Relaxed surfaces of Na3PO4 (Pmn21)

Miller indices refer to the conventional cell with roughly a = 6.8 Å, b = 5.8 Å, c = 5.3 Å. A slab's termination, or an adsorbate's site, needn't be the most stable one. Unless it was free, the lattice is the bulk crystal's, which may come from another functional.

A (110) slab (18 Na, 24 O and 6 P atoms), relaxed in r2SCAN+rVV10:
48
Lattice="5.3903 0 0 0 8.9598 0 0 0 27.2107" pbc="T T F"
Na 5.352 8.269 7.628
O 3.136 8.647 7.747
Na 2.637 6.483 7.825
O 0.448 6.107 8.079
Na 0.015 2.686 8.351
O 3.319 2.045 8.697
O 1.12 0.809 8.786
P 2.668 0.658 8.856
O 3.791 5.631 9.465
P 5.334 5.684 9.481
O 0.489 4.278 9.844
Na 2.704 3.78 9.99
O 3.048 0.077 10.251
O 0.41 6.716 10.543
Na 5.376 8.951 10.58
Na 2.691 6.892 10.978
Na 5.379 3.276 11.887
Na 2.67 1.297 12.128
O 3.087 3.523 12.211
O 0.427 1.073 12.508
Na 5.383 6.403 12.759
O 3.188 5.916 13.042
P 2.625 4.497 13.322
O 1.084 4.575 13.347
O 3.779 0.488 13.863
P 5.32 0.566 13.888
O 0.492 8.107 14.169
Na 2.688 7.62 14.452
O 3.122 3.99 14.703
O 0.392 1.54 15
Na 5.365 3.766 15.082
Na 2.684 1.787 15.324
Na 5.386 7.131 16.232
Na 2.68 5.072 16.631
O 3.105 7.308 16.668
O 0.352 4.987 16.959
Na 0.009 1.283 17.221
O 3.184 0.785 17.367
P 2.639 8.339 17.729
O 1.096 8.392 17.746
O 3.815 4.254 18.425
P 5.363 4.405 18.355
O 0.624 3.018 18.513
Na 2.71 2.377 18.859
O 3.143 7.916 19.132
Na 5.332 7.54 19.385
O 0.441 5.376 19.464
Na 2.657 5.754 19.582

A (010) slab (12 Na, 16 O and 4 P atoms), relaxed in r2SCAN+rVV10:
32
Lattice="5.3903 0 0 0 6.7879 0 0 0 24.4306" pbc="T T F"
Na 2.633 1.739 7.545
Na 2.633 5.049 7.545
O 0.45 2.11 7.559
O 0.45 4.678 7.559
O 3.8 3.394 8.286
P 5.351 3.394 8.265
Na 0.003 0 8.424
O 3.102 0 8.868
O 0.47 3.394 9.739
Na 2.713 3.394 10.242
O 1.098 0 10.406
P 2.638 0 10.352
O 3.169 1.269 11.067
O 3.169 5.519 11.067
Na 5.388 1.744 11.173
Na 5.388 5.044 11.173
Na 2.692 1.65 13.257
Na 2.692 5.138 13.257
O 0.474 2.125 13.363
O 0.474 4.663 13.363
O 3.794 3.394 14.025
P 5.333 3.394 14.078
Na 0.017 0 14.189
O 3.165 0 14.692
O 0.407 3.394 15.563
Na 2.698 3.394 16.007
O 1.105 0 16.145
P 2.656 0 16.166
O 3.145 1.284 16.871
Na 5.329 1.655 16.886
Na 5.329 5.132 16.886
O 3.145 5.504 16.871

A (120) slab (24 Na, 32 O and 8 P atoms), relaxed in r2SCAN+rVV10:
64
Lattice="5.3903 0 0 0 14.7819 0 0 0 26.3655" pbc="T T F"
Na 2.651 4.024 7.456
O 0.491 3.568 7.682
Na 5.357 5.738 7.91
O 3.136 6.089 8.105
Na 2.621 0.916 8.848
O 0.435 1.264 8.796
O 3.784 2.741 8.803
P 5.333 2.724 8.856
P 2.679 6.692 9.452
O 1.129 6.843 9.455
Na 0.023 8.769 9.504
O 3.325 8.069 9.69
O 0.396 3.38 10.199
Na 2.606 12.47 10.306
O 0.395 12.181 10.368
Na 5.363 14.458 10.379
Na 2.695 3.483 10.634
O 3.078 5.735 10.618
O 3.063 14.608 10.754
Na 0 5.499 10.905
O 0.523 9.851 11.376
Na 2.721 9.298 11.463
O 3.807 11.212 11.592
P 5.349 11.287 11.552
P 2.616 0.415 12.124
O 1.078 0.47 12.181
Na 5.382 2.397 12.192
O 3.174 1.854 12.276
Na 2.679 6.259 12.779
O 0.475 11.875 12.891
Na 0.02 8.244 12.971
O 0.441 5.922 13.095
O 3.136 14.291 13.271
Na 2.715 11.969 13.394
O 3.17 8.338 13.474
Na 5.375 13.954 13.586
O 0.479 3.577 14.089
Na 2.686 3.034 14.174
O 3.773 4.961 14.185
P 5.311 5.016 14.242
P 2.654 8.925 14.813
O 1.112 9.001 14.773
Na 0.026 10.915 14.902
O 3.218 10.362 14.989
Na 2.695 14.714 15.46
O 0.368 5.605 15.611
Na 0 1.948 15.732
O 0.383 14.478 15.747
Na 2.668 5.755 15.987
O 3.09 8.032 15.997
Na 5.301 7.742 16.06
O 3.091 2.051 16.166
O 0.63 12.144 16.675
Na 2.718 11.444 16.862
O 3.824 13.369 16.911
P 5.374 13.521 16.913
P 2.638 2.707 17.509
Na 5.317 4.515 17.518
O 1.088 2.69 17.562
O 3.13 4.167 17.569
O 0.441 14.123 18.261
Na 2.662 14.475 18.455
O 3.186 1.863 18.683
Na 5.346 1.407 18.91
